Relaxed structures: Pm-3m KMgF3(100) on P4/nmm Ba2OTe(001)

8 cells of KMgF3(100) on 5 of Ba2OTe(001), with [01-1] along [120]; the film is strained by +0.9% and +0.9% in the plane and −0.3% along its normal. The learned potential PET-MAD placed the film on the substrate, for up to three pairs of terminations. DFT then relaxed up to 6 Å on each side of the interface, with the rest of the substrate held and the rest of the film rigid, and the same atoms of each slab alone.

The interface (40 Ba, 120 F, 40 K, 40 Mg, 20 O and 20 Te atoms), relaxed in r2SCAN+rVV10:
280
Lattice="5.0417 10.0835 0 -10.0835 5.0417 0 0 0 50.4" pbc="T T F"
Ba -5.038 2.524 6.642
Ba 0.003 2.524 6.642
Ba -5.038 7.565 6.642
Ba 0.003 7.565 6.642
Ba -5.038 12.607 6.642
Te -7.561 5.045 6.964
Te -2.519 5.045 6.964
Te 2.523 5.045 6.964
Te -2.519 10.087 6.964
Te 2.523 10.087 6.964
O -5.037 2.526 9.022
O 0.005 2.526 9.022
O -5.037 7.567 9.022
O 0.005 7.567 9.022
O -5.037 12.609 9.022
Ba -2.528 2.521 9.924
Ba -5.048 5.042 9.928
Ba -0.006 5.042 9.928
Ba -7.57 7.563 9.924
Ba -2.528 7.563 9.924
Ba 2.514 7.563 9.924
Ba -5.048 10.083 9.928
Ba -0.006 10.083 9.928
Ba 5.036 10.083 9.928
Ba -2.528 12.605 9.924
O -7.563 5.042 10.804
O -2.521 5.042 10.804
O 2.521 5.042 10.804
O -2.521 10.084 10.804
O 2.521 10.084 10.804
Te -5.042 2.521 12.889
Te 0 2.521 12.889
Te -5.042 7.563 12.889
Te 0 7.563 12.889
Te -5.042 12.604 12.889
Ba -7.563 5.042 13.243
Ba -2.521 5.042 13.243
Ba 2.521 5.042 13.243
Ba -2.521 10.084 13.243
Ba 2.521 10.084 13.243
Ba -5.042 2.521 16.558
Ba 0 2.521 16.558
Ba -5.042 7.563 16.558
Ba 0 7.563 16.558
Ba -5.042 12.604 16.558
Te -7.563 5.042 16.912
Te -2.521 5.042 16.912
Te 2.521 5.042 16.912
Te -2.521 10.084 16.912
Te 2.521 10.084 16.912
O -5.042 2.521 18.996
O 0 2.521 18.996
O -5.042 7.563 18.996
O 0 7.563 18.996
O -5.042 12.604 18.996
Ba -2.522 2.546 19.906
Ba -10.057 5.033 19.853
Ba -5.009 5.038 19.906
Ba -0.032 5.038 19.907
Ba -2.521 7.522 19.908
Ba -7.562 7.558 19.909
Ba 2.526 7.582 19.854
Ba -5.069 10.085 19.855
Ba 0 10.079 19.909
Ba -2.526 12.57 19.854
O -7.521 4.998 20.753
O 2.481 5.067 20.758
O -2.557 10.032 20.757
O 2.554 10.114 20.754
O -2.521 5.03 20.881
Te -5.041 12.596 22.726
Te 0.091 2.587 22.867
Te -5.13 7.472 22.877
Te -0.079 7.637 22.87
Te 0.077 12.5 22.874
Ba -7.474 4.897 23.14
Ba 2.429 5.17 23.149
Ba -2.656 9.98 23.146
Ba 2.658 10.161 23.143
Ba -2.518 5.022 23.384
F -1.977 3.124 25.802
F -4.385 4.47 25.806
F -0.632 5.536 25.795
F -3.043 6.877 25.799
Mg -3.886 2.481 25.893
Mg 0.013 3.624 25.884
F 1.982 4.354 25.857
F -6.999 5.645 25.861
Mg -5.034 6.376 25.895
Mg -1.134 7.528 25.887
F -1.864 9.492 25.861
F 1.886 10.595 25.858
F 3.157 6.829 25.988
F 4.364 9.417 26.002
F -4.34 10.667 25.989
F -3.135 13.25 26.004
F 0.614 1.788 26.221
Mg -8.899 4.988 26.186
F 0.702 8.123 26.228
F -5.632 8.209 26.239
Mg 2.543 8.692 26.18
Mg -6.201 10.048 26.182
Mg -2.517 11.39 26.187
F -0.678 11.961 26.233
K -2.507 5 27.832
F -3.733 2.509 27.918
F -0.017 3.774 27.914
F -5 6.223 27.92
F -1.284 7.492 27.916
K -1.318 1.264 27.953
K -6.245 3.81 27.957
K 1.227 6.19 27.952
K -7.554 7.521 27.962
K -3.698 8.735 27.956
K 0.013 10.04 27.962
F -8.8 4.926 28.069
F 2.609 8.789 28.066
F -6.3 10.123 28.067
F -2.588 11.288 28.07
K -5.03 12.562 28.053
F 0.635 1.852 29.943
Mg -3.769 2.489 29.937
F -1.88 3.109 29.945
Mg 0.001 3.739 29.936
F -4.399 4.371 29.946
F -0.618 5.627 29.944
Mg -5.019 6.26 29.938
F -3.136 6.89 29.945
Mg -1.247 7.509 29.937
F -5.654 8.147 29.942
F 0.639 8.144 29.943
F -0.615 11.938 29.943
F 1.896 4.357 29.956
Mg -8.81 5.001 30.004
F -6.914 5.641 29.959
F 3.158 6.891 30.01
Mg 2.531 8.781 30.003
F -1.866 9.404 29.958
F 4.425 9.416 30.009
Mg -6.291 10.04 30.003
F -4.4 10.666 30.011
F 1.892 10.678 29.956
Mg -2.507 11.3 30.004
F -3.134 13.191 30.009
K -1.248 1.218 31.945
F -3.769 2.478 31.945
K -6.29 3.739 31.945
F 0.012 3.739 31.945
F -8.811 4.999 31.945
K -2.509 4.999 31.945
F -5.029 6.26 31.945
K 1.273 6.26 31.945
K -7.55 7.52 31.945
F -1.248 7.52 31.945
K -3.769 8.781 31.945
F 2.533 8.781 31.945
F -6.29 10.041 31.945
K 0.012 10.041 31.945
F -2.509 11.302 31.945
K -5.029 12.562 31.945
F 0.642 1.848 33.914
Mg -3.769 2.478 33.914
F -1.878 3.109 33.914
Mg 0.012 3.739 33.914
F -4.399 4.369 33.914
F 1.903 4.369 33.914
Mg -8.811 4.999 33.914
F -6.92 5.63 33.914
F -0.618 5.63 33.914
Mg -5.029 6.26 33.914
F -3.139 6.89 33.914
F 3.163 6.89 33.914
Mg -1.248 7.52 33.914
F -5.66 8.15 33.914
F 0.642 8.15 33.914
Mg 2.533 8.781 33.914
F -1.878 9.411 33.914
F 4.424 9.411 33.914
Mg -6.29 10.041 33.914
F -4.399 10.671 33.914
F 1.903 10.671 33.914
Mg -2.509 11.302 33.914
F -0.618 11.932 33.914
F -3.139 13.192 33.914
K -1.248 1.218 35.884
F -3.769 2.478 35.884
K -6.29 3.739 35.884
F 0.012 3.739 35.884
F -8.811 4.999 35.884
K -2.509 4.999 35.884
F -5.029 6.26 35.884
K 1.273 6.26 35.884
K -7.55 7.52 35.884
F -1.248 7.52 35.884
K -3.769 8.781 35.884
F 2.533 8.781 35.884
F -6.29 10.041 35.884
K 0.012 10.041 35.884
F -2.509 11.302 35.884
K -5.029 12.562 35.884
F 0.642 1.848 37.853
Mg -3.769 2.478 37.853
F -1.878 3.109 37.853
Mg 0.012 3.739 37.853
F -4.399 4.369 37.853
F 1.903 4.369 37.853
Mg -8.811 4.999 37.853
F -6.92 5.63 37.853
F -0.618 5.63 37.853
Mg -5.029 6.26 37.853
F -3.139 6.89 37.853
F 3.163 6.89 37.853
Mg -1.248 7.52 37.853
F -5.66 8.15 37.853
F 0.642 8.15 37.853
Mg 2.533 8.781 37.853
F -1.878 9.411 37.853
F 4.424 9.411 37.853
Mg -6.29 10.041 37.853
F -4.399 10.671 37.853
F 1.903 10.671 37.853
Mg -2.509 11.302 37.853
F -0.618 11.932 37.853
F -3.139 13.192 37.853
K -1.25 1.214 39.815
F -3.77 2.479 39.83
K -6.292 3.735 39.815
F 0.011 3.74 39.83
F -8.812 5 39.83
K -2.51 4.996 39.815
F -5.03 6.26 39.83
K 1.271 6.256 39.815
K -7.552 7.517 39.815
F -1.249 7.521 39.83
K -3.771 8.777 39.815
F 2.532 8.781 39.83
F -6.291 10.042 39.83
K 0.011 10.038 39.815
F -2.51 11.302 39.83
K -5.031 12.559 39.815
F 0.643 1.849 41.797
Mg -3.772 2.478 41.813
F -1.879 3.108 41.795
Mg 0.01 3.739 41.813
F -4.399 4.37 41.797
F 1.902 4.368 41.795
Mg -8.813 4.999 41.813
F -6.921 5.629 41.795
F -0.618 5.63 41.797
Mg -5.032 6.26 41.813
F -3.14 6.889 41.795
F 3.163 6.891 41.797
Mg -1.251 7.52 41.813
F 0.642 8.15 41.795
F -5.66 8.151 41.797
Mg 2.53 8.78 41.813
F -1.878 9.411 41.797
F 4.423 9.41 41.795
Mg -6.293 10.041 41.813
F -4.4 10.671 41.795
F 1.903 10.672 41.797
Mg -2.511 11.301 41.813
F -0.619 11.931 41.795
F -3.139 13.193 41.797
K -1.247 1.218 43.696
K -6.289 3.739 43.696
K -2.508 4.999 43.696
K 1.274 6.259 43.696
K -7.55 7.52 43.696
K -3.768 8.78 43.696
K 0.013 10.041 43.696
K -5.029 12.562 43.696
F -3.772 2.48 43.782
F 0.01 3.74 43.782
F -8.813 5.001 43.782
F -5.032 6.261 43.782
F -1.251 7.522 43.782
F 2.53 8.782 43.782
F -6.293 10.043 43.782
F -2.511 11.303 43.782

The strained slab of Pm-3m KMgF3(100) alone (120 F, 40 K and 40 Mg atoms), relaxed in r2SCAN+rVV10:
200
Lattice="5.0417 10.0835 0 -10.0835 5.0417 0 0 0 32" pbc="T T F"
F 0.64 1.846 7.09
F -1.879 3.107 7.094
F -4.402 4.366 7.09
F 1.902 4.367 7.094
F -6.921 5.628 7.094
F -0.621 5.627 7.09
F -3.14 6.888 7.094
F 3.161 6.887 7.09
F -5.662 8.148 7.09
F 0.642 8.149 7.094
F -1.881 9.408 7.09
F 4.423 9.409 7.094
F -4.4 10.669 7.094
F 1.9 10.669 7.09
F -0.619 11.93 7.094
F -3.142 13.189 7.09
Mg -3.77 2.477 7.2
Mg 0.012 3.737 7.2
Mg -8.812 4.997 7.2
Mg -5.03 6.258 7.2
Mg -1.249 7.518 7.2
Mg 2.532 8.779 7.2
Mg -6.291 10.039 7.2
Mg -2.509 11.3 7.2
K -1.247 1.216 9.073
F -3.77 2.476 9.13
K -6.288 3.737 9.073
F 0.012 3.737 9.13
F -8.812 4.997 9.13
K -2.507 4.997 9.073
F -5.03 6.258 9.13
K 1.274 6.257 9.073
K -7.549 7.518 9.073
F -1.249 7.518 9.13
K -3.767 8.778 9.073
F 2.532 8.778 9.13
F -6.291 10.039 9.13
K 0.014 10.039 9.073
F -2.509 11.299 9.13
K -5.028 12.56 9.073
F 0.642 1.845 11.094
Mg -3.768 2.476 11.102
F -1.878 3.106 11.094
Mg 0.013 3.737 11.102
F -4.399 4.366 11.094
F 1.903 4.366 11.094
Mg -8.81 4.997 11.102
F -6.92 5.627 11.094
F -0.618 5.627 11.094
Mg -5.029 6.258 11.102
F -3.138 6.887 11.094
F 3.163 6.887 11.094
Mg -1.247 7.518 11.102
F -5.66 8.148 11.094
F 0.643 8.148 11.094
Mg 2.534 8.778 11.102
F -1.879 9.408 11.094
F 4.424 9.408 11.094
Mg -6.289 10.039 11.102
F -4.399 10.668 11.094
F 1.903 10.668 11.094
Mg -2.508 11.299 11.102
F -0.617 11.929 11.094
F -3.139 13.189 11.094
K -1.246 1.215 13.072
F -3.767 2.476 13.072
K -6.288 3.736 13.072
F 0.014 3.736 13.072
F -8.809 4.997 13.072
K -2.507 4.997 13.072
F -5.028 6.257 13.072
K 1.275 6.257 13.072
K -7.548 7.517 13.072
F -1.246 7.517 13.072
K -3.767 8.778 13.072
F 2.535 8.778 13.072
F -6.288 10.038 13.072
K 0.014 10.038 13.072
F -2.507 11.299 13.072
K -5.028 12.559 13.072
F 0.644 1.845 15.042
Mg -3.767 2.476 15.042
F -1.877 3.106 15.042
Mg 0.014 3.736 15.042
F -4.397 4.366 15.042
F 1.905 4.366 15.042
Mg -8.809 4.997 15.042
F -6.918 5.627 15.042
F -0.616 5.627 15.042
Mg -5.028 6.257 15.042
F -3.137 6.887 15.042
F 3.165 6.887 15.042
Mg -1.246 7.517 15.042
F -5.658 8.148 15.042
F 0.644 8.148 15.042
Mg 2.535 8.778 15.042
F -1.877 9.408 15.042
F 4.426 9.408 15.042
Mg -6.288 10.038 15.042
F -4.397 10.668 15.042
F 1.905 10.668 15.042
Mg -2.507 11.299 15.042
F -0.616 11.929 15.042
F -3.137 13.189 15.042
K -1.246 1.215 17.011
F -3.767 2.476 17.011
K -6.288 3.736 17.011
F 0.014 3.736 17.011
F -8.809 4.997 17.011
K -2.507 4.997 17.011
F -5.028 6.257 17.011
K 1.275 6.257 17.011
K -7.548 7.517 17.011
F -1.246 7.517 17.011
K -3.767 8.778 17.011
F 2.535 8.778 17.011
F -6.288 10.038 17.011
K 0.014 10.038 17.011
F -2.507 11.299 17.011
K -5.028 12.559 17.011
F 0.644 1.845 18.981
Mg -3.767 2.476 18.981
F -1.877 3.106 18.981
Mg 0.014 3.736 18.981
F -4.397 4.366 18.981
F 1.905 4.366 18.981
Mg -8.809 4.997 18.981
F -6.918 5.627 18.981
F -0.616 5.627 18.981
Mg -5.028 6.257 18.981
F -3.137 6.887 18.981
F 3.165 6.887 18.981
Mg -1.246 7.517 18.981
F -5.658 8.148 18.981
F 0.644 8.148 18.981
Mg 2.535 8.778 18.981
F -1.877 9.408 18.981
F 4.426 9.408 18.981
Mg -6.288 10.038 18.981
F -4.397 10.668 18.981
F 1.905 10.668 18.981
Mg -2.507 11.299 18.981
F -0.616 11.929 18.981
F -3.137 13.189 18.981
K -1.248 1.212 20.943
K -6.29 3.733 20.943
K -2.508 4.993 20.943
K 1.273 6.254 20.943
K -7.55 7.514 20.943
K -3.769 8.774 20.943
K 0.012 10.035 20.943
K -5.029 12.556 20.943
F -3.768 2.476 20.957
F 0.013 3.737 20.957
F -8.81 4.997 20.957
F -5.029 6.258 20.957
F -1.247 7.518 20.957
F 2.534 8.778 20.957
F -6.289 10.039 20.957
F -2.508 11.299 20.957
F 0.645 1.846 22.924
Mg -3.77 2.476 22.941
F -1.877 3.105 22.923
Mg 0.012 3.736 22.941
F -4.397 4.367 22.924
F 1.904 4.366 22.923
Mg -8.812 4.996 22.941
F -6.919 5.626 22.923
F -0.616 5.627 22.924
Mg -5.03 6.257 22.941
F -3.138 6.887 22.923
F 3.165 6.888 22.924
Mg -1.249 7.517 22.941
F -5.658 8.148 22.924
F 0.644 8.147 22.923
Mg 2.532 8.778 22.941
F -1.876 9.409 22.924
F 4.425 9.407 22.923
Mg -6.291 10.038 22.941
F -4.398 10.668 22.923
F 1.905 10.669 22.924
Mg -2.509 11.299 22.941
F -0.617 11.928 22.923
F -3.137 13.19 22.924
K -1.245 1.215 24.823
K -6.287 3.736 24.823
K -2.506 4.996 24.823
K 1.276 6.257 24.823
K -7.548 7.517 24.823
K -3.766 8.777 24.823
K 0.015 10.038 24.823
K -5.027 12.559 24.823
F -3.77 2.477 24.91
F 0.011 3.737 24.91
F -8.812 4.998 24.91
F -5.03 6.258 24.91
F -1.249 7.519 24.91
F 2.532 8.779 24.91
F -6.291 10.04 24.91
F -2.509 11.3 24.91

The interface (40 Ba, 120 F, 40 K, 40 Mg, 20 O and 20 Te atoms), relaxed in r2SCAN+rVV10:
280
Lattice="5.0417 10.0835 0 -10.0835 5.0417 0 0 0 50.4" pbc="T T F"
Ba -5.038 2.524 6.547
Ba 0.003 2.524 6.547
Ba -5.038 7.565 6.547
Ba 0.003 7.565 6.547
Ba -5.038 12.607 6.547
Te -7.561 5.045 6.869
Te -2.519 5.045 6.869
Te 2.523 5.045 6.869
Te -2.519 10.087 6.869
Te 2.523 10.087 6.869
O -5.037 2.526 8.927
O 0.005 2.526 8.927
O -5.037 7.567 8.927
O 0.005 7.567 8.927
O -5.037 12.609 8.927
Ba -2.528 2.521 9.829
Ba -5.048 5.042 9.833
Ba -0.006 5.042 9.833
Ba -7.57 7.563 9.829
Ba -2.528 7.563 9.829
Ba 2.514 7.563 9.829
Ba -5.048 10.083 9.833
Ba -0.006 10.083 9.833
Ba 5.036 10.083 9.833
Ba -2.528 12.605 9.829
O -7.563 5.042 10.71
O -2.521 5.042 10.71
O 2.521 5.042 10.71
O -2.521 10.084 10.71
O 2.521 10.084 10.71
Te -5.042 2.521 12.794
Te 0 2.521 12.794
Te -5.042 7.563 12.794
Te 0 7.563 12.794
Te -5.042 12.604 12.794
Ba -7.563 5.042 13.148
Ba -2.521 5.042 13.148
Ba 2.521 5.042 13.148
Ba -2.521 10.084 13.148
Ba 2.521 10.084 13.148
Ba -5.042 2.521 16.463
Ba 0 2.521 16.463
Ba -5.042 7.563 16.463
Ba 0 7.563 16.463
Ba -5.042 12.604 16.463
Te -7.563 5.042 16.817
Te -2.521 5.042 16.817
Te 2.521 5.042 16.817
Te -2.521 10.084 16.817
Te 2.521 10.084 16.817
O -5.042 2.521 18.902
O 0 2.521 18.902
O -5.042 7.563 18.902
O 0 7.563 18.902
O -5.042 12.604 18.902
Ba -2.521 2.504 19.785
Ba -5.064 5.043 19.788
Ba 0.016 5.046 19.787
Ba -7.564 7.569 19.799
Ba -2.524 7.584 19.79
Ba 2.52 7.563 19.787
Ba -5.041 10.086 19.791
Ba -0.003 10.085 19.799
Ba 5.034 10.085 19.788
Ba -2.524 12.613 19.791
O -2.526 5.044 20.681
O -7.581 5.059 20.706
O -7.551 10.081 20.705
O -2.516 10.104 20.709
O 2.506 10.074 20.702
Te -0.014 2.506 22.75
Te 0.017 7.557 22.745
Te -5.046 12.614 22.65
Te -5.073 2.536 22.759
Te -5.037 7.595 22.755
Ba -2.522 5.035 23.014
Ba -7.643 5.071 23.104
Ba 2.502 10.017 23.106
Ba -7.498 10.086 23.108
Ba -2.512 10.16 23.106
F -8.666 5.141 25.977
F 2.47 9.114 25.965
F -6.525 10.159 25.973
F -2.549 11.258 25.984
K 1.029 6.507 26.148
K -7.602 7.648 26.146
K -0.04 10.205 26.145
K -5.072 12.7 26.079
K -1.214 1.563 26.151
F -3.671 2.702 26.177
K -6.152 3.792 26.168
F -0.103 4.043 26.165
F -5.051 6.262 26.186
F -1.454 7.651 26.172
K -3.93 8.745 26.164
K -2.572 5.172 26.433
F 0.623 2.002 28.02
Mg -8.829 5.128 27.981
F 3.094 7.073 27.961
F -5.758 8.297 28.038
F 0.587 8.344 28.026
Mg 2.498 8.969 27.975
F 4.403 9.574 27.964
Mg -6.386 10.208 27.98
F -4.49 10.805 27.973
Mg -2.581 11.413 27.985
F -0.666 12.047 28.032
F -3.179 13.305 27.976
Mg -3.792 2.613 28.104
Mg -0.023 3.921 28.095
F 1.841 4.544 28.099
F -6.975 5.755 28.116
Mg -5.11 6.384 28.11
Mg -1.33 7.7 28.101
F -1.955 9.562 28.119
F 1.876 10.829 28.095
F -1.9 3.268 28.192
F -4.452 4.491 28.2
F -0.676 5.819 28.183
F -3.228 7.044 28.191
K -1.279 1.35 30.042
K -6.367 3.866 30.047
F -8.883 5.121 30.007
K 1.237 6.437 30.041
K -7.609 7.673 30.043
F 2.509 8.922 30.004
K -3.849 8.954 30.046
F -6.338 10.225 30.006
K -0.041 10.194 30.043
F -2.595 11.466 30.009
K -5.086 12.713 30.008
F -3.838 2.592 30.062
F -0.006 3.876 30.058
K -2.561 5.154 30.097
F -5.12 6.431 30.065
F -1.284 7.706 30.061
F 0.587 2.001 32.012
Mg -3.825 2.631 32.012
F -1.934 3.261 32.012
Mg -0.043 3.891 32.012
F -4.455 4.522 32.012
F 1.847 4.522 32.012
Mg -8.866 5.152 32.012
F -6.976 5.782 32.012
F -0.673 5.782 32.012
Mg -5.085 6.412 32.012
F -3.194 7.043 32.012
F 3.108 7.043 32.012
Mg -1.304 7.673 32.012
F -5.715 8.303 32.012
F 0.587 8.303 32.012
Mg 2.478 8.933 32.012
F -1.934 9.563 32.012
F 4.368 9.563 32.012
Mg -6.345 10.194 32.012
F -4.455 10.824 32.012
F 1.847 10.824 32.012
Mg -2.564 11.454 32.012
F -0.673 12.084 32.012
F -3.194 13.345 32.012
K -1.304 1.371 33.981
F -3.825 2.631 33.981
K -6.345 3.891 33.981
F -0.043 3.891 33.981
F -8.866 5.152 33.981
K -2.564 5.152 33.981
F -5.085 6.412 33.981
K 1.217 6.412 33.981
K -7.606 7.673 33.981
F -1.304 7.673 33.981
K -3.824 8.933 33.981
F 2.478 8.933 33.981
F -6.345 10.194 33.981
K -0.043 10.194 33.981
F -2.564 11.454 33.981
K -5.085 12.714 33.981
F 0.587 2.001 35.95
Mg -3.825 2.631 35.95
F -1.934 3.261 35.95
Mg -0.043 3.891 35.95
F -4.455 4.522 35.95
F 1.847 4.522 35.95
Mg -8.866 5.152 35.95
F -6.976 5.782 35.95
F -0.673 5.782 35.95
Mg -5.085 6.412 35.95
F -3.194 7.043 35.95
F 3.108 7.043 35.95
Mg -1.304 7.673 35.95
F -5.715 8.303 35.95
F 0.587 8.303 35.95
Mg 2.478 8.933 35.95
F -1.934 9.563 35.95
F 4.368 9.563 35.95
Mg -6.345 10.194 35.95
F -4.455 10.824 35.95
F 1.847 10.824 35.95
Mg -2.564 11.454 35.95
F -0.673 12.084 35.95
F -3.194 13.345 35.95
K -1.304 1.371 37.92
F -3.825 2.631 37.92
K -6.345 3.891 37.92
F -0.043 3.891 37.92
F -8.866 5.152 37.92
K -2.564 5.152 37.92
F -5.085 6.412 37.92
K 1.217 6.412 37.92
K -7.606 7.673 37.92
F -1.304 7.673 37.92
K -3.824 8.933 37.92
F 2.478 8.933 37.92
F -6.345 10.194 37.92
K -0.043 10.194 37.92
F -2.564 11.454 37.92
K -5.085 12.714 37.92
F 0.584 2.001 39.899
Mg -3.825 2.633 39.889
F -1.935 3.262 39.899
Mg -0.044 3.893 39.889
F -4.458 4.522 39.899
F 1.846 4.522 39.899
Mg -8.867 5.154 39.889
F -6.977 5.782 39.899
F -0.676 5.782 39.899
Mg -5.085 6.414 39.889
F -3.196 7.043 39.899
F 3.105 7.043 39.899
Mg -1.304 7.675 39.889
F -5.718 8.303 39.899
F 0.586 8.303 39.899
Mg 2.477 8.935 39.889
F -1.937 9.563 39.899
F 4.367 9.564 39.899
Mg -6.346 10.195 39.889
F -4.456 10.824 39.899
F 1.845 10.824 39.899
Mg -2.565 11.456 39.889
F -0.675 12.085 39.899
F -3.197 13.345 39.899
K -1.305 1.371 41.922
F -3.827 2.631 41.863
K -6.347 3.892 41.922
F -0.046 3.892 41.863
F -8.869 5.152 41.863
K -2.566 5.152 41.922
F -5.088 6.413 41.863
K 1.216 6.412 41.922
K -7.607 7.673 41.922
F -1.306 7.673 41.863
K -3.826 8.933 41.922
F 2.475 8.934 41.863
F -6.348 10.194 41.863
K -0.045 10.194 41.922
F -2.567 11.454 41.863
K -5.086 12.715 41.922
Mg -3.826 2.631 43.794
Mg -0.045 3.892 43.794
Mg -8.868 5.152 43.794
Mg -5.087 6.413 43.794
Mg -1.306 7.673 43.794
Mg 2.476 8.934 43.794
Mg -6.347 10.194 43.794
Mg -2.566 11.454 43.794
F 0.581 2 43.906
F -1.936 3.262 43.901
F -4.46 4.521 43.906
F 1.845 4.523 43.901
F -6.978 5.783 43.901
F -0.679 5.781 43.906
F -3.196 7.044 43.901
F 3.102 7.041 43.906
F -5.721 8.302 43.906
F 0.585 8.304 43.901
F -1.939 9.562 43.906
F 4.366 9.565 43.901
F -4.457 10.825 43.901
F 1.842 10.823 43.906
F -0.676 12.085 43.901
F -3.2 13.344 43.906

The strained slab of Pm-3m KMgF3(100) alone (120 F, 40 K and 40 Mg atoms), relaxed in r2SCAN+rVV10:
200
Lattice="5.0417 10.0835 0 -10.0835 5.0417 0 0 0 32" pbc="T T F"
F -3.826 2.637 7.09
F -0.045 3.898 7.09
F -8.868 5.158 7.09
F -5.087 6.419 7.09
F -1.305 7.679 7.09
F 2.476 8.94 7.09
F -6.347 10.2 7.09
F -2.566 11.46 7.09
K -1.303 1.376 7.176
K -6.345 3.897 7.176
K -2.564 5.157 7.176
K 1.218 6.418 7.176
K -7.606 7.678 7.176
K -3.824 8.939 7.176
K -0.043 10.199 7.176
K -5.085 12.72 7.176
F 0.586 2.007 9.077
Mg -3.825 2.637 9.052
F -1.935 3.267 9.077
Mg -0.044 3.898 9.052
F -4.456 4.528 9.077
F 1.847 4.528 9.077
Mg -8.867 5.158 9.052
F -6.976 5.788 9.077
F -0.675 5.788 9.077
Mg -5.086 6.419 9.052
F -3.195 7.048 9.077
F 3.107 7.049 9.077
Mg -1.305 7.679 9.052
F -5.716 8.309 9.077
F 0.586 8.309 9.077
Mg 2.477 8.939 9.052
F -1.935 9.569 9.077
F 4.367 9.569 9.077
Mg -6.346 10.2 9.052
F -4.456 10.83 9.077
F 1.846 10.83 9.077
Mg -2.565 11.46 9.052
F -0.674 12.09 9.077
F -3.195 13.351 9.077
F -3.825 2.637 11.041
F -0.044 3.898 11.041
F -8.867 5.158 11.041
F -5.086 6.419 11.041
F -1.304 7.679 11.041
F 2.477 8.94 11.041
F -6.346 10.2 11.041
F -2.565 11.46 11.041
K -1.303 1.376 11.054
K -6.345 3.897 11.054
K -2.563 5.158 11.054
K 1.218 6.418 11.054
K -7.605 7.679 11.054
K -3.824 8.939 11.054
K -0.043 10.199 11.054
K -5.084 12.72 11.054
F 0.587 2.007 13.018
Mg -3.825 2.637 13.018
F -1.934 3.268 13.018
Mg -0.043 3.898 13.018
F -4.455 4.528 13.018
F 1.847 4.528 13.018
Mg -8.866 5.158 13.018
F -6.976 5.788 13.018
F -0.673 5.788 13.018
Mg -5.085 6.419 13.018
F -3.194 7.049 13.018
F 3.108 7.049 13.018
Mg -1.304 7.679 13.018
F -5.715 8.309 13.018
F 0.587 8.309 13.018
Mg 2.478 8.94 13.018
F -1.934 9.57 13.018
F 4.368 9.57 13.018
Mg -6.345 10.2 13.018
F -4.455 10.83 13.018
F 1.847 10.83 13.018
Mg -2.564 11.46 13.018
F -0.673 12.091 13.018
F -3.194 13.351 13.018
K -1.304 1.377 14.987
F -3.825 2.637 14.987
K -6.345 3.898 14.987
F -0.043 3.898 14.987
F -8.866 5.158 14.987
K -2.564 5.158 14.987
F -5.085 6.419 14.987
K 1.217 6.419 14.987
K -7.606 7.679 14.987
F -1.304 7.679 14.987
K -3.825 8.94 14.987
F 2.478 8.94 14.987
F -6.345 10.2 14.987
K -0.043 10.2 14.987
F -2.564 11.46 14.987
K -5.085 12.721 14.987
F 0.587 2.007 16.957
Mg -3.825 2.637 16.957
F -1.934 3.268 16.957
Mg -0.043 3.898 16.957
F -4.455 4.528 16.957
F 1.847 4.528 16.957
Mg -8.866 5.158 16.957
F -6.976 5.788 16.957
F -0.673 5.788 16.957
Mg -5.085 6.419 16.957
F -3.194 7.049 16.957
F 3.108 7.049 16.957
Mg -1.304 7.679 16.957
F -5.715 8.309 16.957
F 0.587 8.309 16.957
Mg 2.478 8.94 16.957
F -1.934 9.57 16.957
F 4.368 9.57 16.957
Mg -6.345 10.2 16.957
F -4.455 10.83 16.957
F 1.847 10.83 16.957
Mg -2.564 11.46 16.957
F -0.673 12.091 16.957
F -3.194 13.351 16.957
K -1.304 1.377 18.926
F -3.825 2.637 18.926
K -6.345 3.898 18.926
F -0.043 3.898 18.926
F -8.866 5.158 18.926
K -2.564 5.158 18.926
F -5.085 6.419 18.926
K 1.217 6.419 18.926
K -7.606 7.679 18.926
F -1.304 7.679 18.926
K -3.825 8.94 18.926
F 2.478 8.94 18.926
F -6.345 10.2 18.926
K -0.043 10.2 18.926
F -2.564 11.46 18.926
K -5.085 12.721 18.926
F 0.584 2.007 20.905
Mg -3.825 2.639 20.896
F -1.935 3.268 20.905
Mg -0.044 3.9 20.896
F -4.458 4.528 20.905
F 1.846 4.529 20.905
Mg -8.867 5.16 20.896
F -6.977 5.789 20.905
F -0.676 5.788 20.905
Mg -5.086 6.42 20.896
F -3.196 7.049 20.905
F 3.105 7.049 20.905
Mg -1.304 7.681 20.896
F -5.718 8.309 20.905
F 0.586 8.31 20.905
Mg 2.477 8.941 20.896
F -1.937 9.57 20.905
F 4.367 9.57 20.905
Mg -6.346 10.202 20.896
F -4.456 10.831 20.905
F 1.844 10.83 20.905
Mg -2.565 11.462 20.896
F -0.675 12.091 20.905
F -3.197 13.351 20.905
K -1.305 1.377 22.928
F -3.827 2.638 22.869
K -6.347 3.898 22.928
F -0.046 3.898 22.869
F -8.869 5.159 22.869
K -2.566 5.158 22.928
F -5.088 6.419 22.869
K 1.216 6.419 22.928
K -7.607 7.679 22.928
F -1.306 7.68 22.869
K -3.826 8.94 22.928
F 2.475 8.94 22.869
F -6.348 10.2 22.869
K -0.045 10.2 22.928
F -2.567 11.461 22.869
K -5.086 12.721 22.928
Mg -3.826 2.638 24.8
Mg -0.045 3.898 24.8
Mg -8.868 5.159 24.8
Mg -5.087 6.419 24.8
Mg -1.306 7.679 24.8
Mg 2.476 8.94 24.8
Mg -6.347 10.2 24.8
Mg -2.566 11.461 24.8
F 0.581 2.006 24.913
F -1.936 3.269 24.908
F -4.46 4.527 24.913
F 1.845 4.529 24.908
F -6.978 5.79 24.908
F -0.679 5.787 24.913
F 3.102 7.048 24.913
F -3.196 7.05 24.908
F -5.721 8.308 24.913
F 0.585 8.31 24.908
F -1.94 9.569 24.913
F 4.366 9.571 24.908
F -4.457 10.831 24.908
F 1.842 10.829 24.913
F -0.676 12.092 24.908
F -3.2 13.35 24.913
